Relaxed crystal structures

GdRu15RhGe15 (R3), relaxed in r2SCAN:
{"group": "R3", "cell": {"a": 13.794, "c": 8.559}, "sites": [["Gd", "3a", 0, 0, 0.659], ["Rh", "3a", 0, 0, 0.3392], ["Ru", "9b", 0.1632, 0.3319, 0.7113], ["Ru", "9b", 0.2104, 0.1664, 0.5406], ["Ru", "9b", 0.863, 0.9978, 0.8869], ["Ru", "9b", 0.3745, 1, 0.8756], ["Ru", "9b", 0.3746, 0.4974, 0.8752], ["Ge", "9b", 0.165, 0.3336, 0.9975], ["Ge", "9b", 0.805, 0.8607, 0.4423], ["Ge", "9b", 0.473, 0.6914, 0.7764], ["Ge", "9b", 0.9736, 0.6905, 0.7723], ["Ge", "9b", 0.9677, 0.1902, 0.7805]]}

CrRu12Ge10As (P3), relaxed in r2SCAN:
{"group": "P3", "cell": {"a": 6.853, "c": 8.419}, "sites": [["Cr", "1a", 0, 0, 0.6505], ["Ge", "1b", "1/3", "2/3", 0.9967], ["As", "1c", "2/3", "1/3", 0.3334], ["Ru", "1a", 0, 0, 0.3559], ["Ru", "1b", "1/3", "2/3", 0.7048], ["Ru", "1c", "2/3", "1/3", 0.0457], ["Ru", "3d", 0.4164, 0.3249, 0.5422], ["Ru", "3d", 0.7454, 0.9928, 0.8767], ["Ru", "3d", 0.0842, 0.6624, 0.2104], ["Ge", "3d", 0.6148, 0.7253, 0.4521], ["Ge", "3d", 0.9456, 0.3771, 0.7758], ["Ge", "3d", 0.2739, 0.0501, 0.1113]]}

CrRu12Ge10As (P3), relaxed in r2SCANh:
{"group": "P3", "cell": {"a": 6.832, "c": 8.384}, "sites": [["Cr", "1a", 0, 0, 0.6514], ["Ge", "1b", "1/3", "2/3", 0.9966], ["As", "1c", "2/3", "1/3", 0.3331], ["Ru", "1a", 0, 0, 0.3542], ["Ru", "1b", "1/3", "2/3", 0.704], ["Ru", "1c", "2/3", "1/3", 0.0466], ["Ru", "3d", 0.4199, 0.3296, 0.5423], ["Ru", "3d", 0.7426, 0.9932, 0.8771], ["Ru", "3d", 0.0835, 0.6617, 0.2097], ["Ge", "3d", 0.6148, 0.727, 0.4507], ["Ge", "3d", 0.9461, 0.3767, 0.7762], ["Ge", "3d", 0.2733, 0.05, 0.1115]]}

CrRu15GaGe15 (R3), relaxed in r2SCANh:
{"group": "R3", "cell": {"a": 13.639, "c": 8.429}, "sites": [["Ga", "3a", 0, 0, 0.6596], ["Cr", "3a", 0, 0, 0.3506], ["Ru", "9b", 0.1686, 0.3335, 0.7064], ["Ru", "9b", 0.2051, 0.1608, 0.5412], ["Ru", "9b", 0.8715, 0.9973, 0.8759], ["Ru", "9b", 0.3719, 0.9978, 0.8758], ["Ru", "9b", 0.3758, 0.5032, 0.8768], ["Ge", "9b", 0.1664, 0.3335, 0.9974], ["Ge", "9b", 0.8035, 0.8582, 0.4524], ["Ge", "9b", 0.473, 0.693, 0.7708], ["Ge", "9b", 0.9692, 0.6903, 0.776], ["Ge", "9b", 0.9725, 0.1904, 0.7757]]}

CrRu15AlGe15 (R3), relaxed in r2SCAN:
{"group": "R3", "cell": {"a": 13.682, "c": 8.452}, "sites": [["Al", "3a", 0, 0, 0.6598], ["Cr", "3a", 0, 0, 0.3499], ["Ru", "9b", 0.1694, 0.3337, 0.7058], ["Ru", "9b", 0.2044, 0.159, 0.5418], ["Ru", "9b", 0.8713, 0.9966, 0.8756], ["Ru", "9b", 0.3709, 0.9974, 0.8757], ["Ru", "9b", 0.376, 0.5034, 0.8787], ["Ge", "9b", 0.1656, 0.3329, 0.9976], ["Ge", "9b", 0.8057, 0.859, 0.4539], ["Ge", "9b", 0.4731, 0.6932, 0.7713], ["Ge", "9b", 0.9685, 0.6897, 0.7761], ["Ge", "9b", 0.9731, 0.1898, 0.7748]]}

MnRu15ZnGe15 (R3), relaxed in r2SCANh:
{"group": "R3", "cell": {"a": 13.624, "c": 8.433}, "sites": [["Zn", "3a", 0, 0, 0.6538], ["Mn", "3a", 0, 0, 0.3433], ["Ru", "9b", 0.1691, 0.3335, 0.706], ["Ru", "9b", 0.207, 0.1614, 0.5438], ["Ru", "9b", 0.8705, 0.9959, 0.8772], ["Ru", "9b", 0.371, 0.9977, 0.8747], ["Ru", "9b", 0.3753, 0.5033, 0.8782], ["Ge", "9b", 0.1662, 0.3332, 0.9975], ["Ge", "9b", 0.8041, 0.8593, 0.4559], ["Ge", "9b", 0.474, 0.6925, 0.7688], ["Ge", "9b", 0.9693, 0.6899, 0.778], ["Ge", "9b", 0.9728, 0.1884, 0.7733]]}

CrRu11AlGe11 (P3), relaxed in r2SCAN:
{"group": "P3", "cell": {"a": 6.832, "c": 8.461}, "sites": [["Al", "1a", 0, 0, 0.6616], ["Ge", "1b", "1/3", "2/3", 0.998], ["Ge", "1c", "2/3", "1/3", 0.3305], ["Cr", "1a", 0, 0, 0.353], ["Ru", "1b", "1/3", "2/3", 0.7007], ["Ru", "1c", "2/3", "1/3", 0.0422], ["Ru", "3d", 0.4053, 0.3163, 0.5416], ["Ru", "3d", 0.7395, 0.9924, 0.8759], ["Ru", "3d", 0.0833, 0.6727, 0.2125], ["Ge", "3d", 0.6088, 0.7135, 0.4523], ["Ge", "3d", 0.9432, 0.3787, 0.7743], ["Ge", "3d", 0.2776, 0.0513, 0.1048]]}
